Relaxed surfaces of InS2Ag (P3m1)

Miller indices refer to the conventional cell with roughly a = 3.8 Å, c = 6.8 Å. A slab's termination, or an adsorbate's site, needn't be the most stable one. Unless it was free, the lattice is the bulk crystal's, which may come from another functional.

A (01-11) slab (5 Ag, 5 In and 10 S atoms), relaxed in r2SCAN with the first 4 atoms held:
20
Lattice="3.8086 0 0 -1.9043 7.6474 0 0 0 27.3523" pbc="T T F"
S 1.904 1.127 13.152
In 0 2.82 13.561
S 1.904 4.717 13.873
Ag 0 6.579 14.201
S 0.324 6.202 6.797
Ag 0.857 4.062 7.725
In -1.629 7.53 7.735
S 1.833 1.88 7.982
S 1.936 7.312 10.253
In 1.924 1.407 10.529
Ag 1.872 4.971 10.787
S -0.015 3.265 10.991
S -0.009 2.569 16.191
In 1.896 4.264 16.455
S 0.025 6.212 16.81
Ag -0.037 0.378 17.255
S 1.894 4.049 19.154
In 0.148 5.871 19.329
Ag 0.968 1.874 19.477
S -1.673 7.359 20.153

A (11-20) slab (7 Ag, 7 In and 14 S atoms), relaxed in r2SCAN with the first 12 atoms held:
28
Lattice="6.5967 0 0 0 6.8995 0 0 0 25.8257" pbc="T T F"
S 2.199 1.549 11.009
Ag 4.398 3.088 11.009
S 4.398 5.52 11.009
In 0 6.871 11.009
S 5.497 1.549 12.913
Ag 1.099 3.088 12.913
S 1.099 5.52 12.913
In 3.298 6.871 12.913
S 2.199 1.549 14.817
Ag 4.398 3.088 14.817
S 4.398 5.52 14.817
In 0 6.871 14.817
S 4.633 5.592 6.916
S 2.038 1.291 7.047
In 0.061 6.837 7.452
Ag 5.188 3.642 8.177
Ag 1.54 3.014 8.746
In 3.317 6.806 8.885
S 5.394 1.464 9.131
S 1.195 5.372 9.187
S 1.195 5.372 16.639
S 5.394 1.464 16.695
In 3.317 6.806 16.94
Ag 1.54 3.014 17.079
Ag 5.188 3.642 17.649
In 0.061 6.837 18.374
S 2.038 1.291 18.779
S 4.633 5.592 18.909

A (01-11) slab (10 Ag, 10 In and 20 S atoms), relaxed in r2SCAN with the first 16 atoms held:
40
Lattice="7.6172 0 0 -1.9043 7.6474 0 0 0 29.2789" pbc="T T F"
S 1.904 1.127 12.102
S 5.713 1.127 12.102
In 0 2.82 12.511
In 3.809 2.82 12.511
S 1.904 4.717 12.823
S 5.713 4.717 12.823
Ag 0 6.579 13.152
Ag 3.809 6.579 13.152
S 0 2.549 15.078
S 3.809 2.549 15.078
In 1.904 4.242 15.487
In 5.713 4.242 15.487
S 0 6.139 15.799
S 3.809 6.139 15.799
Ag 0 0.354 16.127
Ag 3.809 0.354 16.127
S -1.671 7.46 8.819
S 2.077 7.489 8.811
Ag -0.278 5.425 9.05
In 2.075 1.388 9.598
In 5.718 1.474 9.584
S 0.033 3.146 9.736
S 3.778 3.309 9.875
Ag 2.401 5.633 10.427
Ag 5.54 6.307 10.955
S 1.921 3.993 18.105
S 5.71 3.997 18.068
In 0.004 5.69 18.575
In 3.795 5.727 18.59
S 1.896 7.566 18.679
S 5.658 7.579 18.666
Ag 5.789 1.868 19.311
Ag 1.872 2.548 20.021
S 0.006 5.46 21.132
S 3.84 5.54 21.185
In 5.734 7.291 21.246
In 1.7 7.358 21.261
Ag 4.652 3.336 21.48
S 5.546 1.171 21.889
S 1.748 1.275 22.044

A (10-10) slab (5 Ag, 5 In and 10 S atoms), relaxed in r2SCAN with the first 9 atoms held:
20
Lattice="3.8086 0 0 0 6.8995 0 0 0 29.7922" pbc="T T F"
In 0 6.871 11.598
S 1.904 1.549 12.697
Ag 0 3.088 13.797
S 0 5.52 13.797
In 1.904 6.871 14.896
S 0 1.549 15.996
Ag 1.904 3.088 17.095
S 1.904 5.52 17.095
In 0 6.871 18.194
S 0 5.655 6.942
In 1.904 6.7 8.223
Ag 0 3.676 8.301
S 0 1.473 9.221
S 1.904 5.511 10.465
Ag 1.904 3.062 10.621
S 1.904 1.533 19.096
S 0 5.645 20.52
Ag 0 3.423 21.325
In 1.904 0.389 21.421
S 0 1.473 22.689

A (11-21) slab (7 Ag, 7 In and 14 S atoms), relaxed in r2SCAN with the first 10 atoms held:
28
Lattice="6.5967 0 0 3.2983 7.1575 0 0 0 26.8402" pbc="T T F"
S 7.696 3.801 11.519
In 3.298 5.104 11.878
S 5.497 6.624 12.298
Ag 4.398 0.95 12.707
S 4.398 3.295 13.354
In 6.597 4.597 13.714
S 8.796 6.117 14.133
Ag 1.099 0.443 14.543
S 7.696 2.788 15.19
In 3.298 4.091 15.549
S 7.742 5.025 7.729
S 1.949 0.364 8.277
Ag 1.555 2.717 8.26
In 3.204 6.146 8.455
S 4.412 4.278 9.629
Ag 3.795 1.914 9.909
In 6.595 5.616 10.023
S 5.426 0.081 10.465
Ag 1.159 1.42 10.952
S 5.43 5.625 15.778
Ag 7.305 7.009 16.69
S 4.587 2.196 16.877
In 6.797 3.325 17.658
S 8.731 5.061 17.697
In 3.449 3.224 18.894
Ag 5.153 6.615 18.899
S 1.502 1.794 19.273
S 5.477 4.34 19.649
